Relaxed structures from a DFT study of the reaction B2H6(g) → BH3* + BH3(g) (dissociative adsorption) at the two atoms of one dimer (bare Si and bare Si) on otherwise H-covered Si(001)-2×1, with one Ga atom in the nearest like top site that isn't bonded to the site

They can include metastable forms and reference structures, such as a clean host or a free molecule. Learned potentials proposed many of the starting structures, and made any amorphous part.

A slab (B2GaH51Si111), relaxed in r2SCAN+rVV10 with the first 64 atoms held:
165
Lattice="15.3748 0 0 0 15.3748 0 0 0 25" pbc="T T F"
H 1.922 0.789 6
H 5.766 0.789 6
H 9.609 0.789 6
H 13.453 0.789 6
H 1.922 3.055 6
H 5.766 3.055 6
H 9.609 3.055 6
H 13.453 3.055 6
H 1.922 4.633 6
H 5.766 4.633 6
H 9.609 4.633 6
H 13.453 4.633 6
H 1.922 6.899 6
H 5.766 6.899 6
H 9.609 6.899 6
H 13.453 6.899 6
H 1.922 8.476 6
H 5.766 8.476 6
H 9.609 8.476 6
H 13.453 8.476 6
H 1.922 10.742 6
H 5.766 10.742 6
H 9.609 10.742 6
H 13.453 10.742 6
H 1.922 12.32 6
H 5.766 12.32 6
H 9.609 12.32 6
H 13.453 12.32 6
H 1.922 14.586 6
H 5.766 14.586 6
H 9.609 14.586 6
H 13.453 14.586 6
Si 1.922 1.922 6.968
Si 5.766 1.922 6.968
Si 9.609 1.922 6.968
Si 13.453 1.922 6.968
Si 1.922 5.766 6.968
Si 5.766 5.766 6.968
Si 9.609 5.766 6.968
Si 13.453 5.766 6.968
Si 1.922 9.609 6.968
Si 5.766 9.609 6.968
Si 9.609 9.609 6.968
Si 13.453 9.609 6.968
Si 1.922 13.453 6.968
Si 5.766 13.453 6.968
Si 9.609 13.453 6.968
Si 13.453 13.453 6.968
Si 0 1.922 8.327
Si 3.844 1.922 8.327
Si 7.687 1.922 8.327
Si 11.531 1.922 8.327
Si 0 5.766 8.327
Si 3.844 5.766 8.327
Si 7.687 5.766 8.327
Si 11.531 5.766 8.327
Si 0 9.609 8.327
Si 3.844 9.609 8.327
Si 7.687 9.609 8.327
Si 11.531 9.609 8.327
Si 0 13.453 8.327
Si 3.844 13.453 8.327
Si 7.687 13.453 8.327
Si 11.531 13.453 8.327
Si 7.656 0.001 9.687
Si 11.56 0 9.684
Si 3.885 3.845 9.69
Si 7.657 3.845 9.69
Si 11.561 3.842 9.687
Si 15.345 3.843 9.683
Si 3.874 7.69 9.68
Si 7.651 7.686 9.689
Si 11.554 7.687 9.687
Si 15.344 7.689 9.681
Si 3.88 11.53 9.685
Si 7.652 11.531 9.681
Si 11.574 11.533 9.675
Si 15.347 11.531 9.682
Si 3.871 15.372 9.678
Si 15.342 15.373 9.682
Si 9.619 11.544 10.935
Si 1.92 -0.001 10.956
Si 9.61 0.01 10.968
Si 1.925 3.843 10.957
Si 9.61 3.834 10.97
Si 1.922 7.688 10.958
Si 9.603 7.678 10.976
Si 1.925 11.53 10.959
Si 5.775 3.849 11.143
Si 13.454 3.838 11.123
Si 5.755 7.692 11.125
Si 13.451 7.692 11.113
Si 5.767 11.527 11.131
Si 13.458 11.535 11.12
Si 5.755 15.37 11.114
Si 13.452 15.369 11.119
Si 1.919 1.92 12.272
Si 9.596 1.922 12.307
Si 1.923 5.766 12.273
Si 9.575 5.753 12.311
Si 1.924 9.609 12.275
Si 9.58 9.627 12.259
Si 1.921 13.453 12.274
Si 9.608 13.452 12.267
Si 5.755 1.905 12.519
Si 13.453 1.91 12.52
Si 5.767 5.785 12.539
Si 13.467 5.775 12.509
Si 5.77 9.607 12.538
Si 13.464 9.61 12.515
Si 5.761 13.454 12.522
Si 13.452 13.451 12.527
Si 11.432 9.656 13.75
Si 0.104 1.916 13.76
Si 3.729 1.919 13.765
Si 7.752 1.863 13.785
Si 11.439 1.921 13.778
Si 11.465 5.706 13.781
Si 0.109 5.768 13.763
Si 3.731 5.769 13.77
Si 7.764 5.885 13.824
Si 0.111 9.61 13.769
Si 3.734 9.607 13.771
Si 7.802 9.594 13.785
Si 7.793 13.44 13.758
Si 11.418 13.449 13.764
Si 0.108 13.452 13.766
Si 3.733 13.453 13.768
Si 10.483 7.68 14.529
Ga 8.48 3.855 14.848
Si 0.714 -0.001 14.986
Si 3.122 -0.001 14.986
Si 0.705 3.84 14.976
Si 3.111 3.842 14.979
Si 0.712 7.687 14.988
Si 3.12 7.687 14.992
Si 0.717 11.533 14.988
Si 3.125 11.531 14.988
Si 8.372 11.528 14.982
Si 10.776 11.543 14.996
Si 8.404 15.34 14.985
Si 10.813 15.369 14.987
Si 10.911 3.82 15.057
Si 8.271 7.75 15.185
H 0.176 0 16.379
H 3.657 0.001 16.381
H 0.172 3.842 16.371
H 3.614 3.836 16.384
H 11.546 3.843 16.407
H 0.169 7.685 16.38
H 3.652 7.686 16.387
H 0.179 11.531 16.381
H 3.658 11.533 16.383
H 7.847 11.533 16.38
H 11.333 11.517 16.38
H 7.875 15.328 16.382
H 11.345 15.354 16.383
H 7.995 3.695 16.772
H 5.983 4.218 16.799
H 7.398 5.688 16.759
B 7.103 4.463 17.099
B 7.579 5.841 18.063
H 8.731 5.975 18.308
H 7.224 4.58 18.387
H 6.735 6.568 18.471

A slab (B2GaH51Si111), relaxed in r2SCAN+rVV10 with the first 64 atoms held:
165
Lattice="15.3748 0 0 0 15.3748 0 0 0 25" pbc="T T F"
H 1.922 0.789 6
H 5.766 0.789 6
H 9.609 0.789 6
H 13.453 0.789 6
H 1.922 3.055 6
H 5.766 3.055 6
H 9.609 3.055 6
H 13.453 3.055 6
H 1.922 4.633 6
H 5.766 4.633 6
H 9.609 4.633 6
H 13.453 4.633 6
H 1.922 6.899 6
H 5.766 6.899 6
H 9.609 6.899 6
H 13.453 6.899 6
H 1.922 8.476 6
H 5.766 8.476 6
H 9.609 8.476 6
H 13.453 8.476 6
H 1.922 10.742 6
H 5.766 10.742 6
H 9.609 10.742 6
H 13.453 10.742 6
H 1.922 12.32 6
H 5.766 12.32 6
H 9.609 12.32 6
H 13.453 12.32 6
H 1.922 14.586 6
H 5.766 14.586 6
H 9.609 14.586 6
H 13.453 14.586 6
Si 1.922 1.922 6.968
Si 5.766 1.922 6.968
Si 9.609 1.922 6.968
Si 13.453 1.922 6.968
Si 1.922 5.766 6.968
Si 5.766 5.766 6.968
Si 9.609 5.766 6.968
Si 13.453 5.766 6.968
Si 1.922 9.609 6.968
Si 5.766 9.609 6.968
Si 9.609 9.609 6.968
Si 13.453 9.609 6.968
Si 1.922 13.453 6.968
Si 5.766 13.453 6.968
Si 9.609 13.453 6.968
Si 13.453 13.453 6.968
Si 0 1.922 8.327
Si 3.844 1.922 8.327
Si 7.687 1.922 8.327
Si 11.531 1.922 8.327
Si 0 5.766 8.327
Si 3.844 5.766 8.327
Si 7.687 5.766 8.327
Si 11.531 5.766 8.327
Si 0 9.609 8.327
Si 3.844 9.609 8.327
Si 7.687 9.609 8.327
Si 11.531 9.609 8.327
Si 0 13.453 8.327
Si 3.844 13.453 8.327
Si 7.687 13.453 8.327
Si 11.531 13.453 8.327
Si 7.656 0.001 9.687
Si 11.561 0.001 9.685
Si 15.342 -0.001 9.683
Si 3.885 3.845 9.691
Si 7.656 3.844 9.689
Si 11.562 3.841 9.687
Si 15.344 3.843 9.684
Si 3.874 7.69 9.68
Si 7.652 7.686 9.689
Si 11.555 7.687 9.688
Si 15.343 7.689 9.682
Si 3.881 11.529 9.685
Si 7.653 11.531 9.681
Si 11.574 11.533 9.674
Si 15.347 11.531 9.683
Si 3.87 15.372 9.677
Si 9.62 11.542 10.934
Si 1.92 0 10.958
Si 9.61 0.011 10.968
Si 1.925 3.844 10.958
Si 9.61 3.834 10.967
Si 1.921 7.689 10.957
Si 9.604 7.682 10.976
Si 1.926 11.531 10.958
Si 5.775 3.85 11.143
Si 13.454 3.839 11.125
Si 5.755 7.694 11.123
Si 13.451 7.691 11.116
Si 5.768 11.523 11.132
Si 13.457 11.534 11.121
Si 5.754 15.368 11.111
Si 13.453 15.371 11.121
Si 1.921 1.921 12.274
Si 9.597 1.924 12.308
Si 1.921 5.767 12.272
Si 9.57 5.754 12.303
Si 1.924 9.609 12.274
Si 9.581 9.629 12.264
Si 1.922 13.453 12.274
Si 9.611 13.451 12.263
Si 5.752 1.902 12.515
Si 13.456 1.913 12.524
Si 5.767 5.788 12.536
Si 13.463 5.774 12.515
Si 5.776 9.605 12.543
Si 13.462 9.61 12.518
Si 5.759 13.452 12.519
Si 13.454 13.451 12.527
Si 7.793 13.426 13.747
Si 0.109 1.919 13.766
Si 3.732 1.918 13.768
Si 7.747 1.853 13.783
Si 11.439 1.925 13.781
Si 11.452 5.712 13.779
Si 0.109 5.767 13.766
Si 3.732 5.773 13.764
Si 7.762 5.887 13.818
Si 0.111 9.611 13.768
Si 3.736 9.607 13.77
Si 7.809 9.576 13.796
Si 11.43 9.654 13.756
Si 11.42 13.447 13.762
Si 0.11 13.452 13.767
Si 3.734 13.452 13.769
Si 10.465 7.683 14.538
Ga 8.475 3.862 14.812
Si 0.716 -0.001 14.987
Si 3.124 -0.001 14.989
Si 0.717 3.843 14.983
Si 3.126 3.847 14.979
Si 0.711 7.688 14.987
Si 3.118 7.689 14.99
Si 0.718 11.532 14.987
Si 3.126 11.53 14.988
Si 8.374 11.521 14.98
Si 10.778 11.545 14.997
Si 8.409 15.324 14.968
Si 10.816 15.368 14.984
Si 10.905 3.823 15.059
Si 8.259 7.732 15.213
H 0.184 3.845 16.378
H 11.532 3.848 16.412
H 3.654 3.851 16.377
H 0.169 7.688 16.379
H 3.65 7.686 16.385
H 0.18 11.531 16.381
H 3.658 11.533 16.383
H 7.848 11.549 16.378
H 11.333 11.525 16.382
H 7.877 15.301 16.368
H 0.177 15.372 16.38
H 3.658 15.373 16.384
H 11.336 15.352 16.384
H 7.67 4.133 16.639
H 5.809 1.99 16.72
H 7.789 2.154 17.247
B 7.701 3.401 17.609
B 6.525 2.115 17.658
H 6.488 3.378 18.079
H 8.479 3.624 18.473
H 6.471 1.412 18.612

A slab (B2GaH51Si111), relaxed in r2SCAN+rVV10 with the first 64 atoms held:
165
Lattice="15.3748 0 0 0 15.3748 0 0 0 25" pbc="T T F"
H 1.922 0.789 6
H 5.766 0.789 6
H 9.609 0.789 6
H 13.453 0.789 6
H 1.922 3.055 6
H 5.766 3.055 6
H 9.609 3.055 6
H 13.453 3.055 6
H 1.922 4.633 6
H 5.766 4.633 6
H 9.609 4.633 6
H 13.453 4.633 6
H 1.922 6.899 6
H 5.766 6.899 6
H 9.609 6.899 6
H 13.453 6.899 6
H 1.922 8.476 6
H 5.766 8.476 6
H 9.609 8.476 6
H 13.453 8.476 6
H 1.922 10.742 6
H 5.766 10.742 6
H 9.609 10.742 6
H 13.453 10.742 6
H 1.922 12.32 6
H 5.766 12.32 6
H 9.609 12.32 6
H 13.453 12.32 6
H 1.922 14.586 6
H 5.766 14.586 6
H 9.609 14.586 6
H 13.453 14.586 6
Si 1.922 1.922 6.968
Si 5.766 1.922 6.968
Si 9.609 1.922 6.968
Si 13.453 1.922 6.968
Si 1.922 5.766 6.968
Si 5.766 5.766 6.968
Si 9.609 5.766 6.968
Si 13.453 5.766 6.968
Si 1.922 9.609 6.968
Si 5.766 9.609 6.968
Si 9.609 9.609 6.968
Si 13.453 9.609 6.968
Si 1.922 13.453 6.968
Si 5.766 13.453 6.968
Si 9.609 13.453 6.968
Si 13.453 13.453 6.968
Si 0 1.922 8.327
Si 3.844 1.922 8.327
Si 7.687 1.922 8.327
Si 11.531 1.922 8.327
Si 0 5.766 8.327
Si 3.844 5.766 8.327
Si 7.687 5.766 8.327
Si 11.531 5.766 8.327
Si 0 9.609 8.327
Si 3.844 9.609 8.327
Si 7.687 9.609 8.327
Si 11.531 9.609 8.327
Si 0 13.453 8.327
Si 3.844 13.453 8.327
Si 7.687 13.453 8.327
Si 11.531 13.453 8.327
Si 7.659 0.002 9.688
Si 11.562 0.002 9.687
Si 3.878 3.844 9.688
Si 7.652 3.842 9.686
Si 11.556 3.842 9.691
Si 15.337 3.845 9.685
Si 3.872 7.691 9.679
Si 7.666 7.686 9.691
Si 11.567 7.686 9.686
Si 15.345 7.69 9.68
Si 3.873 11.531 9.684
Si 7.647 11.532 9.678
Si 11.567 11.531 9.679
Si 15.339 11.53 9.685
Si 3.874 15.372 9.68
Si 15.346 15.373 9.678
Si 9.604 11.54 10.937
Si 9.611 0.009 10.974
Si 1.92 3.844 10.956
Si 9.598 3.835 10.97
Si 1.922 7.689 10.958
Si 9.62 7.673 10.978
Si 1.92 11.53 10.959
Si 1.923 15.373 10.956
Si 5.769 3.844 11.134
Si 13.449 3.847 11.13
Si 5.762 7.696 11.11
Si 13.462 7.693 11.12
Si 5.762 11.533 11.126
Si 13.45 11.526 11.128
Si 5.761 15.367 11.117
Si 13.461 15.369 11.114
Si 1.921 1.921 12.27
Si 9.608 1.928 12.315
Si 9.643 5.745 12.315
Si 1.921 5.766 12.272
Si 1.922 9.609 12.277
Si 9.652 9.622 12.264
Si 9.618 13.448 12.268
Si 1.924 13.452 12.274
Si 5.755 1.906 12.519
Si 13.466 1.909 12.512
Si 5.747 5.79 12.514
Si 13.451 5.779 12.522
Si 5.757 9.607 12.524
Si 13.442 9.607 12.532
Si 5.768 13.45 12.531
Si 13.46 13.452 12.519
Si 7.747 1.848 13.797
Si 0.111 1.92 13.763
Si 3.731 1.918 13.763
Si 11.463 1.924 13.779
Si 0.104 5.766 13.757
Si 3.727 5.772 13.772
Si 7.745 5.812 13.789
Si 11.459 5.83 13.812
Si 0.101 9.611 13.762
Si 3.731 9.607 13.78
Si 11.423 9.55 13.796
Si 7.799 9.666 13.751
Si 7.808 13.433 13.762
Si 11.433 13.447 13.758
Si 0.111 13.452 13.766
Si 3.736 13.453 13.769
Si 8.791 7.725 14.553
Ga 8.627 3.832 14.743
Si 0.717 -0.001 14.985
Si 3.125 -0.001 14.987
Si 0.715 3.846 14.979
Si 3.125 3.842 14.981
Si 11.034 3.865 15.032
Si 0.694 7.687 14.979
Si 3.096 7.686 14.991
Si 0.715 11.529 14.987
Si 3.124 11.534 14.991
Si 8.455 11.542 14.992
Si 10.861 11.514 14.978
Si 8.427 15.33 14.992
Si 10.835 15.369 14.983
Si 11.013 7.696 15.241
H 0.181 0 16.379
H 3.662 0.002 16.38
H 0.184 3.845 16.374
H 3.659 3.842 16.376
H 11.572 3.837 16.423
H 0.163 7.685 16.374
H 3.594 7.683 16.396
H 0.181 11.53 16.381
H 3.662 11.537 16.385
H 7.894 11.518 16.376
H 11.376 11.538 16.38
H 7.897 15.317 16.388
H 11.362 15.351 16.38
H 6.019 7.126 16.486
H 6.278 9.142 16.66
H 7.904 7.912 16.865
B 6.711 7.951 16.99
B 6.035 9.242 17.957
H 4.858 9.3 18.106
H 6.432 8.023 18.269
H 6.779 10.031 18.438

A slab (BGaH48Si111), relaxed in r2SCAN+rVV10 with the first 64 atoms held:
161
Lattice="15.3748 0 0 0 15.3748 0 0 0 25" pbc="T T F"
H 1.922 0.789 6
H 5.766 0.789 6
H 9.609 0.789 6
H 13.453 0.789 6
H 1.922 3.055 6
H 5.766 3.055 6
H 9.609 3.055 6
H 13.453 3.055 6
H 1.922 4.633 6
H 5.766 4.633 6
H 9.609 4.633 6
H 13.453 4.633 6
H 1.922 6.899 6
H 5.766 6.899 6
H 9.609 6.899 6
H 13.453 6.899 6
H 1.922 8.476 6
H 5.766 8.476 6
H 9.609 8.476 6
H 13.453 8.476 6
H 1.922 10.742 6
H 5.766 10.742 6
H 9.609 10.742 6
H 13.453 10.742 6
H 1.922 12.32 6
H 5.766 12.32 6
H 9.609 12.32 6
H 13.453 12.32 6
H 1.922 14.586 6
H 5.766 14.586 6
H 9.609 14.586 6
H 13.453 14.586 6
Si 1.922 1.922 6.968
Si 5.766 1.922 6.968
Si 9.609 1.922 6.968
Si 13.453 1.922 6.968
Si 1.922 5.766 6.968
Si 5.766 5.766 6.968
Si 9.609 5.766 6.968
Si 13.453 5.766 6.968
Si 1.922 9.609 6.968
Si 5.766 9.609 6.968
Si 9.609 9.609 6.968
Si 13.453 9.609 6.968
Si 1.922 13.453 6.968
Si 5.766 13.453 6.968
Si 9.609 13.453 6.968
Si 13.453 13.453 6.968
Si 0 1.922 8.327
Si 3.844 1.922 8.327
Si 7.687 1.922 8.327
Si 11.531 1.922 8.327
Si 0 5.766 8.327
Si 3.844 5.766 8.327
Si 7.687 5.766 8.327
Si 11.531 5.766 8.327
Si 0 9.609 8.327
Si 3.844 9.609 8.327
Si 7.687 9.609 8.327
Si 11.531 9.609 8.327
Si 0 13.453 8.327
Si 3.844 13.453 8.327
Si 7.687 13.453 8.327
Si 11.531 13.453 8.327
Si 7.659 0.002 9.689
Si 11.563 0.002 9.688
Si 3.874 3.842 9.684
Si 7.655 3.844 9.687
Si 11.559 3.846 9.695
Si 15.34 3.843 9.682
Si 3.868 7.691 9.676
Si 7.663 7.686 9.688
Si 11.572 7.686 9.685
Si 15.346 7.69 9.678
Si 3.869 11.532 9.681
Si 7.649 11.531 9.682
Si 11.565 11.527 9.688
Si 15.34 11.531 9.682
Si 3.874 15.372 9.681
Si 15.346 15.373 9.679
Si 9.611 0.008 10.975
Si 1.919 3.844 10.957
Si 9.599 3.838 10.98
Si 1.921 7.69 10.958
Si 9.62 7.672 10.97
Si 1.918 11.532 10.959
Si 9.6 11.529 10.956
Si 1.922 15.373 10.957
Si 5.765 3.836 11.124
Si 13.458 3.845 11.128
Si 5.758 7.698 11.104
Si 13.467 7.693 11.12
Si 5.758 11.542 11.117
Si 13.457 11.528 11.128
Si 5.761 15.367 11.119
Si 13.462 15.369 11.116
Si 1.921 1.921 12.27
Si 9.61 1.926 12.321
Si 1.918 5.767 12.271
Si 9.654 5.76 12.321
Si 1.918 9.61 12.275
Si 9.649 9.598 12.286
Si 9.617 13.449 12.275
Si 1.923 13.453 12.274
Si 5.753 1.907 12.519
Si 13.468 1.91 12.514
Si 5.729 5.782 12.491
Si 13.473 5.776 12.517
Si 5.741 9.617 12.507
Si 13.46 9.61 12.529
Si 5.767 13.452 12.533
Si 13.461 13.452 12.522
Si 0.114 1.921 13.765
Si 3.729 1.918 13.764
Si 7.745 1.855 13.799
Si 11.466 1.925 13.783
Si 0.115 5.772 13.77
Si 3.726 5.769 13.764
Si 7.715 5.807 13.769
Si 11.488 5.81 13.803
Si 0.111 9.606 13.774
Si 3.727 9.613 13.77
Si 11.449 9.571 13.793
Si 7.757 9.685 13.76
Si 7.806 13.438 13.767
Si 11.434 13.446 13.763
Si 0.112 13.452 13.768
Si 3.734 13.453 13.77
Si 8.701 7.732 14.52
Ga 8.643 3.839 14.74
Si 0.717 0 14.987
Si 3.125 0 14.988
Si 0.718 3.845 14.984
Si 3.127 3.843 14.981
Si 11.044 3.865 15.043
Si 0.719 7.688 15
Si 3.127 7.689 14.987
Si 0.715 11.53 14.992
Si 3.123 11.534 14.991
Si 8.457 11.548 15.002
Si 10.863 11.516 14.99
Si 8.427 15.337 14.998
Si 10.837 15.37 14.987
Si 10.992 7.691 15.168
H 0.18 0.001 16.38
H 3.665 0.003 16.38
H 0.187 3.842 16.379
H 3.67 3.845 16.372
H 11.58 3.832 16.43
H 0.196 7.686 16.395
H 3.678 7.687 16.374
H 0.181 11.534 16.384
H 3.666 11.531 16.382
H 7.893 11.518 16.382
H 11.381 11.546 16.387
H 7.897 15.323 16.393
H 11.364 15.352 16.383
H 12.796 7.676 16.892
B 11.593 7.686 17.092
H 11.169 6.661 17.575
H 11.184 8.707 17.591

A slab (BGaH48Si111), relaxed in r2SCAN+rVV10 with the first 64 atoms held:
161
Lattice="15.3748 0 0 0 15.3748 0 0 0 25" pbc="T T F"
H 1.922 0.789 6
H 5.766 0.789 6
H 9.609 0.789 6
H 13.453 0.789 6
H 1.922 3.055 6
H 5.766 3.055 6
H 9.609 3.055 6
H 13.453 3.055 6
H 1.922 4.633 6
H 5.766 4.633 6
H 9.609 4.633 6
H 13.453 4.633 6
H 1.922 6.899 6
H 5.766 6.899 6
H 9.609 6.899 6
H 13.453 6.899 6
H 1.922 8.476 6
H 5.766 8.476 6
H 9.609 8.476 6
H 13.453 8.476 6
H 1.922 10.742 6
H 5.766 10.742 6
H 9.609 10.742 6
H 13.453 10.742 6
H 1.922 12.32 6
H 5.766 12.32 6
H 9.609 12.32 6
H 13.453 12.32 6
H 1.922 14.586 6
H 5.766 14.586 6
H 9.609 14.586 6
H 13.453 14.586 6
Si 1.922 1.922 6.968
Si 5.766 1.922 6.968
Si 9.609 1.922 6.968
Si 13.453 1.922 6.968
Si 1.922 5.766 6.968
Si 5.766 5.766 6.968
Si 9.609 5.766 6.968
Si 13.453 5.766 6.968
Si 1.922 9.609 6.968
Si 5.766 9.609 6.968
Si 9.609 9.609 6.968
Si 13.453 9.609 6.968
Si 1.922 13.453 6.968
Si 5.766 13.453 6.968
Si 9.609 13.453 6.968
Si 13.453 13.453 6.968
Si 0 1.922 8.327
Si 3.844 1.922 8.327
Si 7.687 1.922 8.327
Si 11.531 1.922 8.327
Si 0 5.766 8.327
Si 3.844 5.766 8.327
Si 7.687 5.766 8.327
Si 11.531 5.766 8.327
Si 0 9.609 8.327
Si 3.844 9.609 8.327
Si 7.687 9.609 8.327
Si 11.531 9.609 8.327
Si 0 13.453 8.327
Si 3.844 13.453 8.327
Si 7.687 13.453 8.327
Si 11.531 13.453 8.327
Si 7.654 0.002 9.688
Si 11.559 0.002 9.688
Si 3.882 3.843 9.687
Si 7.658 3.847 9.695
Si 11.561 3.843 9.692
Si 15.347 3.842 9.681
Si 3.87 7.691 9.677
Si 7.645 7.686 9.685
Si 11.559 7.686 9.685
Si 15.348 7.689 9.678
Si 3.879 11.531 9.683
Si 7.653 11.528 9.687
Si 11.571 11.531 9.68
Si 15.35 11.532 9.681
Si 3.87 15.372 9.677
Si 15.341 15.373 9.682
Si 9.607 0.012 10.972
Si 1.925 3.843 10.958
Si 9.613 3.841 10.984
Si 1.922 7.689 10.959
Si 9.603 7.682 10.961
Si 1.926 11.531 10.959
Si 9.62 11.536 10.952
Si 1.92 15.373 10.957
Si 5.768 3.845 11.137
Si 13.459 3.833 11.12
Si 5.748 7.697 11.118
Si 13.458 7.691 11.109
Si 5.762 11.528 11.129
Si 13.461 11.538 11.116
Si 5.753 15.366 11.113
Si 13.454 15.369 11.122
Si 1.919 1.92 12.271
Si 9.597 1.927 12.322
Si 1.925 5.766 12.272
Si 9.568 5.776 12.317
Si 1.926 9.61 12.275
Si 9.568 9.606 12.275
Si 1.922 13.453 12.274
Si 9.607 13.453 12.273
Si 5.749 1.901 12.515
Si 13.46 1.91 12.525
Si 5.746 5.785 12.516
Si 13.486 5.771 12.499
Si 5.761 9.61 12.533
Si 13.478 9.612 12.505
Si 13.455 13.45 12.529
Si 5.761 13.452 12.524
Si 11.452 9.648 13.742
Si 7.736 1.847 13.797
Si 0.111 1.919 13.766
Si 3.728 1.918 13.764
Si 11.447 1.919 13.786
Si 11.491 5.712 13.77
Si 0.118 5.765 13.766
Si 3.729 5.773 13.771
Si 7.724 5.896 13.803
Si 0.115 9.611 13.769
Si 3.732 9.606 13.776
Si 7.779 9.587 13.792
Si 7.793 13.432 13.76
Si 11.421 13.444 13.766
Si 0.111 13.452 13.768
Si 3.733 13.451 13.77
Si 10.541 7.677 14.549
Ga 8.502 3.878 14.743
Si 3.124 -0.001 14.988
Si 0.721 3.841 14.984
Si 3.131 3.844 14.984
Si 0.715 7.687 14.987
Si 3.123 7.688 15.002
Si 0.719 11.533 14.99
Si 3.127 11.53 14.992
Si 8.367 11.518 14.986
Si 10.772 11.532 14.991
Si 8.408 15.327 14.994
Si 0.717 15.373 14.989
Si 10.817 15.364 14.994
Si 10.92 3.829 15.053
Si 8.246 7.733 15.179
H 0.177 -0.001 16.38
H 3.661 0.002 16.381
H 0.182 3.844 16.376
H 3.663 3.84 16.378
H 11.521 3.869 16.415
H 0.164 7.686 16.374
H 3.645 7.686 16.396
H 0.176 11.53 16.38
H 3.66 11.534 16.386
H 7.85 11.543 16.383
H 11.338 11.497 16.37
H 7.879 15.316 16.389
H 11.348 15.349 16.389
H 6.401 7.631 16.863
B 7.599 7.609 17.086
H 8.003 6.534 17.474
H 8.013 8.573 17.682

A slab (BGaH48Si111), relaxed in r2SCAN+rVV10 with the first 64 atoms held:
161
Lattice="15.3748 0 0 0 15.3748 0 0 0 25" pbc="T T F"
H 1.922 0.789 6
H 5.766 0.789 6
H 9.609 0.789 6
H 13.453 0.789 6
H 1.922 3.055 6
H 5.766 3.055 6
H 9.609 3.055 6
H 13.453 3.055 6
H 1.922 4.633 6
H 5.766 4.633 6
H 9.609 4.633 6
H 13.453 4.633 6
H 1.922 6.899 6
H 5.766 6.899 6
H 9.609 6.899 6
H 13.453 6.899 6
H 1.922 8.476 6
H 5.766 8.476 6
H 9.609 8.476 6
H 13.453 8.476 6
H 1.922 10.742 6
H 5.766 10.742 6
H 9.609 10.742 6
H 13.453 10.742 6
H 1.922 12.32 6
H 5.766 12.32 6
H 9.609 12.32 6
H 13.453 12.32 6
H 1.922 14.586 6
H 5.766 14.586 6
H 9.609 14.586 6
H 13.453 14.586 6
Si 1.922 1.922 6.968
Si 5.766 1.922 6.968
Si 9.609 1.922 6.968
Si 13.453 1.922 6.968
Si 1.922 5.766 6.968
Si 5.766 5.766 6.968
Si 9.609 5.766 6.968
Si 13.453 5.766 6.968
Si 1.922 9.609 6.968
Si 5.766 9.609 6.968
Si 9.609 9.609 6.968
Si 13.453 9.609 6.968
Si 1.922 13.453 6.968
Si 5.766 13.453 6.968
Si 9.609 13.453 6.968
Si 13.453 13.453 6.968
Si 0 1.922 8.327
Si 3.844 1.922 8.327
Si 7.687 1.922 8.327
Si 11.531 1.922 8.327
Si 0 5.766 8.327
Si 3.844 5.766 8.327
Si 7.687 5.766 8.327
Si 11.531 5.766 8.327
Si 0 9.609 8.327
Si 3.844 9.609 8.327
Si 7.687 9.609 8.327
Si 11.531 9.609 8.327
Si 0 13.453 8.327
Si 3.844 13.453 8.327
Si 7.687 13.453 8.327
Si 11.531 13.453 8.327
Si 7.658 0.002 9.688
Si 11.561 0.001 9.686
Si 3.881 3.844 9.688
Si 7.652 3.841 9.683
Si 11.56 3.841 9.687
Si 15.342 3.843 9.683
Si 3.875 7.69 9.682
Si 7.661 7.686 9.694
Si 11.552 7.685 9.693
Si 15.342 7.689 9.683
Si 3.878 11.531 9.683
Si 7.651 11.533 9.677
Si 11.574 11.533 9.674
Si 15.347 11.531 9.682
Si 3.872 15.372 9.678
Si 15.344 15.373 9.68
Si 9.615 11.543 10.927
Si 9.61 0.009 10.973
Si 1.922 3.844 10.957
Si 9.602 3.832 10.961
Si 1.921 7.689 10.957
Si 9.607 7.677 10.996
Si 1.925 11.531 10.959
Si 1.921 15.373 10.956
Si 5.771 3.845 11.135
Si 13.454 3.841 11.124
Si 5.761 7.696 11.122
Si 13.451 7.693 11.122
Si 5.766 11.53 11.125
Si 13.458 11.534 11.12
Si 5.757 15.366 11.113
Si 13.457 15.37 11.118
Si 1.92 1.921 12.271
Si 9.603 1.929 12.31
Si 9.588 5.729 12.313
Si 1.92 5.767 12.272
Si 1.925 9.609 12.275
Si 9.604 9.642 12.262
Si 9.613 13.447 12.265
Si 1.924 13.453 12.274
Si 5.752 1.903 12.513
Si 13.463 1.911 12.517
Si 5.756 5.782 12.525
Si 13.466 5.772 12.518
Si 5.771 9.615 12.533
Si 13.462 9.616 12.524
Si 5.765 13.451 12.524
Si 13.458 13.451 12.524
Si 7.744 1.84 13.786
Si 0.111 1.919 13.764
Si 3.73 1.918 13.763
Si 11.453 1.92 13.777
Si 11.452 5.705 13.775
Si 0.112 5.767 13.767
Si 3.729 5.77 13.765
Si 7.743 5.829 13.813
Si 0.114 9.611 13.77
Si 3.737 9.61 13.771
Si 7.808 9.651 13.769
Si 11.425 9.671 13.754
Si 7.8 13.434 13.757
Si 0.112 13.452 13.767
Si 3.736 13.452 13.768
Si 11.425 13.451 13.76
Ga 8.553 3.831 14.767
Si 10.695 7.691 14.751
Si 0.718 -0.001 14.987
Si 3.125 -0.001 14.986
Si 0.719 3.842 14.983
Si 3.128 3.843 14.981
Si 0.717 7.688 14.989
Si 3.125 7.689 14.99
Si 8.35 7.74 14.987
Si 0.72 11.533 14.989
Si 3.128 11.532 14.989
Si 8.401 11.547 15.007
Si 10.804 11.557 15.014
Si 8.417 15.328 14.986
Si 10.824 15.369 14.983
Si 10.965 3.817 15.071
H 10.879 7.706 16.345
H 0.18 0 16.38
H 3.662 0.002 16.38
H 0.186 3.842 16.377
H 3.659 3.842 16.376
H 11.562 3.822 16.437
H 0.179 7.688 16.381
H 3.66 7.685 16.383
H 0.182 11.532 16.382
H 3.663 11.534 16.383
H 7.856 11.558 16.396
H 11.361 11.551 16.399
H 7.885 15.317 16.38
H 11.355 15.353 16.378
B 9.483 7.721 16.675
H 9.478 6.679 17.268
H 9.515 8.76 17.271
